Relaxed structures: Fm-3m Al(100) on Pnma Cr3C2(001)

4 cells of Al(100) on 2 of Cr3C2(001), with [01-1] along [100]; the film is strained by −0.8% and −3.4% in the plane and +2.5% along its normal. The learned potential PET-MAD placed the film on the substrate, for up to three pairs of terminations. DFT then relaxed up to 6 Å on each side of the interface, with the rest of the substrate held and the rest of the film rigid, and the same atoms of each slab alone.

The interface (Al24C16Cr24), relaxed in r2SCAN+rVV10:
64
Lattice="0 5.4321 0 -5.5796 0 0 0 0 35.84" pbc="T T F"
C -3.492 3.154 6.903
C -0.702 3.154 6.903
Cr -4.886 1.8 7.064
Cr -2.096 1.8 7.064
Cr -4.885 4.395 7.446
Cr -2.095 4.395 7.446
C -3.49 0.463 7.634
C -0.7 0.463 7.634
Cr -3.487 2.804 8.992
Cr -0.698 2.804 8.992
Cr -4.885 0.763 9.209
Cr -2.095 0.763 9.209
C -4.883 4.19 9.437
C -2.093 4.19 9.437
C -3.489 1.323 10.571
C -0.699 1.323 10.571
Cr -3.49 4.733 10.791
Cr -0.7 4.733 10.791
Cr -4.884 2.659 11.169
Cr -2.094 2.659 11.169
C -4.884 4.901 12.314
C -2.094 4.901 12.314
Cr -3.489 1.02 12.592
Cr -0.699 1.02 12.592
Cr -3.489 3.744 13.13
Cr -0.699 3.744 13.13
C -4.884 2.185 13.411
C -2.094 2.184 13.411
Cr -4.884 5.38 14.586
Cr -2.094 5.38 14.586
Cr -3.489 2.044 14.94
Cr -0.699 2.044 14.94
C -3.489 4.011 15.169
C -0.699 4.011 15.169
C -4.884 1.411 16.236
C -2.094 1.412 16.236
Cr -4.884 3.448 16.51
Cr -2.094 3.447 16.51
Cr -3.489 0.061 16.625
Cr -0.699 0.061 16.625
Al -4.884 1.403 18.366
Al -2.094 1.403 18.366
Al -3.49 3.937 18.71
Al -0.701 3.937 18.71
Al -4.886 2.612 20.773
Al -2.097 2.612 20.773
Al -4.887 5.341 20.759
Al -2.097 5.341 20.759
Al -3.492 1.256 22.806
Al -0.702 1.256 22.806
Al -3.492 3.981 22.821
Al -0.702 3.981 22.821
Al -4.887 2.618 24.866
Al -2.097 2.618 24.866
Al -4.887 5.334 24.866
Al -2.097 5.334 24.866
Al -3.492 1.258 26.918
Al -0.703 1.258 26.918
Al -3.492 3.974 26.918
Al -0.703 3.974 26.918
Al -4.886 2.615 28.979
Al -2.097 2.615 28.979
Al -4.886 5.332 28.979
Al -2.097 5.332 28.979

The strained slab of Fm-3m Al(100) alone (Al24), relaxed in r2SCAN+rVV10:
24
Lattice="0 5.4321 0 -5.5796 0 0 0 0 24" pbc="T T F"
Al -3.49 1.269 6.858
Al -0.7 1.269 6.858
Al -3.49 3.985 6.858
Al -0.7 3.985 6.858
Al -4.885 2.627 8.898
Al -2.095 2.627 8.898
Al -4.885 5.343 8.898
Al -2.095 5.343 8.898
Al -3.49 1.27 10.966
Al -0.7 1.27 10.966
Al -3.49 3.986 10.966
Al -0.7 3.986 10.966
Al -4.884 2.628 13.022
Al -2.095 2.628 13.022
Al -4.884 5.344 13.022
Al -2.095 5.344 13.022
Al -3.49 1.268 15.074
Al -0.701 1.268 15.074
Al -3.49 3.984 15.074
Al -0.701 3.984 15.074
Al -4.884 2.626 17.135
Al -2.095 2.626 17.135
Al -4.884 5.342 17.135
Al -2.095 5.342 17.135

The interface (Al24C16Cr24), relaxed in r2SCAN+rVV10:
64
Lattice="0 5.4321 0 -5.5796 0 0 0 0 35.84" pbc="T T F"
Cr -4.88 5.384 7.037
Cr -2.09 5.384 7.037
Cr -3.491 1.985 7.212
Cr -0.701 1.985 7.212
C -3.486 4.061 7.463
C -0.696 4.061 7.463
C -4.884 1.438 8.492
C -2.095 1.438 8.492
Cr -4.881 3.42 8.704
Cr -2.092 3.42 8.704
Cr -3.487 0.064 9.092
Cr -0.697 0.064 9.092
C -3.486 3.276 10.272
C -0.697 3.276 10.272
Cr -4.882 1.73 10.539
Cr -2.092 1.73 10.539
Cr -4.882 4.431 11.077
Cr -2.093 4.431 11.077
C -3.487 0.556 11.342
C -0.697 0.556 11.342
Cr -3.487 2.805 12.521
Cr -0.697 2.805 12.521
Cr -4.882 0.729 12.88
Cr -2.092 0.728 12.88
C -4.882 4.152 13.087
C -2.092 4.152 13.087
C -3.487 1.32 14.185
C -0.697 1.32 14.184
Cr -3.487 4.741 14.464
Cr -0.697 4.741 14.465
Cr -2.092 2.65 14.693
Cr -4.882 2.65 14.693
C -4.882 4.899 15.937
C -2.092 4.899 15.937
Cr -3.487 0.934 16.422
Cr -0.697 0.933 16.424
C -4.882 2.283 16.56
C -2.092 2.283 16.56
Cr -3.487 3.648 16.786
Cr -0.697 3.648 16.786
Al -4.882 5.089 18.475
Al -2.092 5.089 18.475
Al -4.882 2.337 18.632
Al -2.092 2.337 18.632
Al -3.488 0.981 20.613
Al -0.698 0.981 20.613
Al -3.487 3.73 20.604
Al -0.698 3.73 20.604
Al -4.883 2.355 22.66
Al -2.093 2.355 22.66
Al -4.883 5.067 22.674
Al -2.093 5.067 22.674
Al -3.488 0.996 24.719
Al -0.698 0.996 24.719
Al -3.488 3.712 24.719
Al -0.698 3.712 24.719
Al -4.883 2.352 26.771
Al -2.094 2.352 26.771
Al -4.883 5.068 26.771
Al -2.094 5.068 26.771
Al -3.488 0.994 28.832
Al -0.698 0.994 28.832
Al -3.488 3.71 28.832
Al -0.698 3.71 28.832
